Relaxed structures from a DFT study of atomic Al adsorbed on Rh(111)

They can include metastable forms and reference structures, such as a clean host or a free molecule. Learned potentials proposed many of the starting structures, and made any amorphous part.

A slab (AlRh64), relaxed in rev-vdW-DF2 with the first 32 atoms held:
65
Lattice="10.7803 0 0 -5.3901 9.336 0 0 0 22.5" pbc="T T F"
Rh 0 1.556 6
Rh 2.695 1.556 6
Rh 5.39 1.556 6
Rh 8.085 1.556 6
Rh -1.347 3.89 6
Rh 1.347 3.89 6
Rh 4.043 3.89 6
Rh 6.738 3.89 6
Rh -2.695 6.224 6
Rh 0 6.224 6
Rh 2.695 6.224 6
Rh 5.39 6.224 6
Rh -4.043 8.558 6
Rh -1.348 8.558 6
Rh 1.348 8.558 6
Rh 4.043 8.558 6
Rh 1.347 0.778 8.2
Rh 4.043 0.778 8.2
Rh 6.738 0.778 8.2
Rh 9.433 0.778 8.2
Rh 0 3.112 8.2
Rh 2.695 3.112 8.2
Rh 5.39 3.112 8.2
Rh 8.085 3.112 8.2
Rh -1.347 5.446 8.2
Rh 1.347 5.446 8.2
Rh 4.043 5.446 8.2
Rh 6.738 5.446 8.2
Rh -2.695 7.78 8.2
Rh 0 7.78 8.2
Rh 2.695 7.78 8.2
Rh 5.39 7.78 8.2
Rh 2.689 0.003 10.367
Rh 5.393 0.006 10.367
Rh 8.079 0.003 10.387
Rh 10.767 0.006 10.367
Rh 1.336 2.334 10.37
Rh 4.041 2.334 10.372
Rh 6.733 2.328 10.367
Rh 9.427 2.327 10.369
Rh -0.007 4.671 10.367
Rh 2.689 4.676 10.37
Rh 5.384 4.671 10.367
Rh 8.079 4.669 10.365
Rh -1.352 7.006 10.365
Rh 1.35 7.01 10.369
Rh 4.03 7.009 10.367
Rh 6.73 7.006 10.366
Rh 0.001 1.567 12.54
Rh 2.682 1.56 12.533
Rh 5.364 1.57 12.537
Rh -1.353 3.905 12.533
Rh 1.34 3.894 12.532
Rh 4.032 3.898 12.533
Rh 6.723 3.906 12.533
Rh -2.704 6.229 12.528
Rh -0.016 6.22 12.533
Rh 2.685 6.216 12.54
Rh 5.383 6.216 12.533
Rh -4.04 8.567 12.533
Rh -1.369 8.562 12.533
Rh 8.073 1.642 12.572
Rh 1.267 8.524 12.572
Rh 4.106 8.52 12.571
Al 8.079 0.003 14.349

A slab (AlRh64), relaxed in rev-vdW-DF2 with the first 32 atoms held:
65
Lattice="10.7803 0 0 -5.3901 9.336 0 0 0 22.5" pbc="T T F"
Rh 0 1.556 6
Rh 2.695 1.556 6
Rh 5.39 1.556 6
Rh 8.085 1.556 6
Rh -1.347 3.89 6
Rh 1.347 3.89 6
Rh 4.043 3.89 6
Rh 6.738 3.89 6
Rh -2.695 6.224 6
Rh 0 6.224 6
Rh 2.695 6.224 6
Rh 5.39 6.224 6
Rh -4.043 8.558 6
Rh -1.348 8.558 6
Rh 1.348 8.558 6
Rh 4.043 8.558 6
Rh 1.347 0.778 8.2
Rh 4.043 0.778 8.2
Rh 6.738 0.778 8.2
Rh 9.433 0.778 8.2
Rh 0 3.112 8.2
Rh 2.695 3.112 8.2
Rh 5.39 3.112 8.2
Rh 8.085 3.112 8.2
Rh -1.347 5.446 8.2
Rh 1.347 5.446 8.2
Rh 4.043 5.446 8.2
Rh 6.738 5.446 8.2
Rh -2.695 7.78 8.2
Rh 0 7.78 8.2
Rh 2.695 7.78 8.2
Rh 5.39 7.78 8.2
Rh 2.685 0.008 10.369
Rh 5.383 0.004 10.364
Rh 8.081 0.008 10.37
Rh 10.773 0.002 10.354
Rh -1.347 2.34 10.379
Rh 1.337 2.34 10.378
Rh 4.031 2.338 10.369
Rh 6.738 2.337 10.368
Rh -0.005 4.664 10.379
Rh 2.69 4.673 10.354
Rh 5.384 4.671 10.369
Rh 8.077 4.672 10.353
Rh -1.35 7 10.368
Rh 1.338 7.001 10.37
Rh 4.036 7.005 10.367
Rh 6.732 7.005 10.369
Rh 2.697 1.554 12.542
Rh 5.382 1.562 12.53
Rh 8.062 1.556 12.543
Rh 4.037 3.897 12.531
Rh 6.72 3.895 12.529
Rh -2.708 6.236 12.53
Rh -0.011 6.244 12.543
Rh 2.689 6.233 12.53
Rh 5.378 6.231 12.533
Rh -4.052 8.559 12.531
Rh -1.357 8.562 12.53
Rh 1.337 8.564 12.53
Rh 4.032 8.559 12.53
Rh -0.007 1.516 12.582
Rh -1.401 3.921 12.58
Rh 1.379 3.916 12.582
Al -0.018 3.122 14.408
